Relaxed surfaces of YHf4N5 (I4/m)

Miller indices refer to the conventional cell with roughly a = 7.2 Å, c = 4.6 Å. A slab's termination, or an adsorbate's site, needn't be the most stable one. Unless it was free, the lattice is the bulk crystal's, which may come from another functional.

A (001) slab with O added as an adsorbate (16 Hf, 20 N, 1 O and 4 Y atoms), relaxed in r2SCAN with the first 20 atoms held:
41
Lattice="7.2471 0 0 0 7.2471 0 0 0 22.1961" pbc="T T F"
Y 0 0 6.266
N 3.624 3.624 6.335
N 4.987 0.74 6.42
N 0.74 2.26 6.42
N 6.507 4.987 6.42
N 2.26 6.507 6.42
Hf 2.921 1.454 6.556
Hf 5.793 2.921 6.556
Hf 1.454 4.326 6.556
Hf 4.326 5.793 6.556
N 0 0 8.531
N 2.887 1.379 8.622
N 5.868 2.887 8.622
N 1.379 4.36 8.622
N 4.36 5.868 8.622
Hf 5.096 0.734 8.772
Hf 0.734 2.151 8.772
Y 3.624 3.624 8.77
Hf 6.513 5.096 8.772
Hf 2.151 6.513 8.772
Y 0.012 0.033 10.939
Hf 2.888 1.511 10.944
Hf 1.468 4.318 10.942
Hf 4.331 5.739 10.938
Hf 5.79 2.893 10.96
N 5.011 0.729 11.069
N 0.73 2.248 11.11
N 6.496 5.02 11.076
N 2.237 6.513 11.054
N 3.619 3.622 11.186
Hf 5.074 0.703 13.134
N 2.962 1.291 13.106
N 1.331 4.491 13.102
Hf 6.51 5.07 13.145
Hf 2.178 6.531 13.117
N 5.854 2.876 13.305
N 4.341 5.857 13.284
N 0.002 7.234 13.365
Hf 0.755 2.191 13.487
Y 3.475 3.551 13.692
O 1.78 2.711 14.998

A (001) slab with O added as an adsorbate (16 Hf, 20 N, 1 O and 4 Y atoms), relaxed in r2SCAN with the first 20 atoms held:
41
Lattice="7.2471 0 0 0 7.2471 0 0 0 22.1961" pbc="T T F"
Y 0 0 6.266
N 3.624 3.624 6.335
N 4.987 0.74 6.42
N 0.74 2.26 6.42
N 6.507 4.987 6.42
N 2.26 6.507 6.42
Hf 2.921 1.454 6.556
Hf 5.793 2.921 6.556
Hf 1.454 4.326 6.556
Hf 4.326 5.793 6.556
N 0 0 8.531
N 2.887 1.379 8.622
N 5.868 2.887 8.622
N 1.379 4.36 8.622
N 4.36 5.868 8.622
Hf 5.096 0.734 8.772
Hf 0.734 2.151 8.772
Y 3.624 3.624 8.77
Hf 6.513 5.096 8.772
Hf 2.151 6.513 8.772
Hf 2.893 1.441 10.939
Hf 5.747 2.862 10.936
Hf 1.5 4.385 10.936
Hf 4.354 5.806 10.939
Y 0 0 10.963
N 5.001 0.74 11.146
N 0.712 2.257 11.073
N 3.624 3.624 11.136
N 6.535 4.991 11.073
N 2.246 6.507 11.146
N 2.769 1.501 13.065
Hf 0.686 2.18 13.141
Hf 6.562 5.067 13.141
N 4.478 5.747 13.065
N 5.867 2.873 13.294
N 1.38 4.374 13.294
N 0 0 13.418
Hf 4.964 0.617 13.433
Y 3.624 3.624 13.42
Hf 2.283 6.63 13.433
O 3.624 0 14.856

A (001) slab (16 Hf, 20 N and 4 Y atoms), relaxed in r2SCAN with the first 20 atoms held:
40
Lattice="7.2471 0 0 0 7.2471 0 0 0 22.1961" pbc="T T F"
Y 0 0 6.266
N 3.624 3.624 6.335
N 4.987 0.74 6.42
N 0.74 2.26 6.42
N 6.507 4.987 6.42
N 2.26 6.507 6.42
Hf 2.921 1.454 6.556
Hf 5.793 2.921 6.556
Hf 1.454 4.326 6.556
Hf 4.326 5.793 6.556
N 0 0 8.531
N 2.887 1.379 8.622
N 5.868 2.887 8.622
N 1.379 4.36 8.622
N 4.36 5.868 8.622
Hf 5.096 0.734 8.772
Hf 0.734 2.151 8.772
Y 3.624 3.624 8.77
Hf 6.513 5.096 8.772
Hf 2.151 6.513 8.772
Y 0 0 10.932
Hf 2.889 1.471 10.931
Hf 5.776 2.889 10.931
Hf 1.472 4.358 10.931
Hf 4.358 5.776 10.931
N 4.999 0.737 11.054
N 0.737 2.248 11.054
N 6.509 4.999 11.055
N 2.248 6.509 11.054
N 3.623 3.624 11.155
Hf 5.082 0.697 13.133
Hf 0.696 2.164 13.133
Hf 6.551 5.084 13.134
Hf 2.165 6.55 13.133
N 2.887 1.364 13.268
N 5.883 2.888 13.268
N 1.364 4.359 13.268
N 4.36 5.883 13.268
N 0 0 13.373
Y 3.624 3.623 13.432
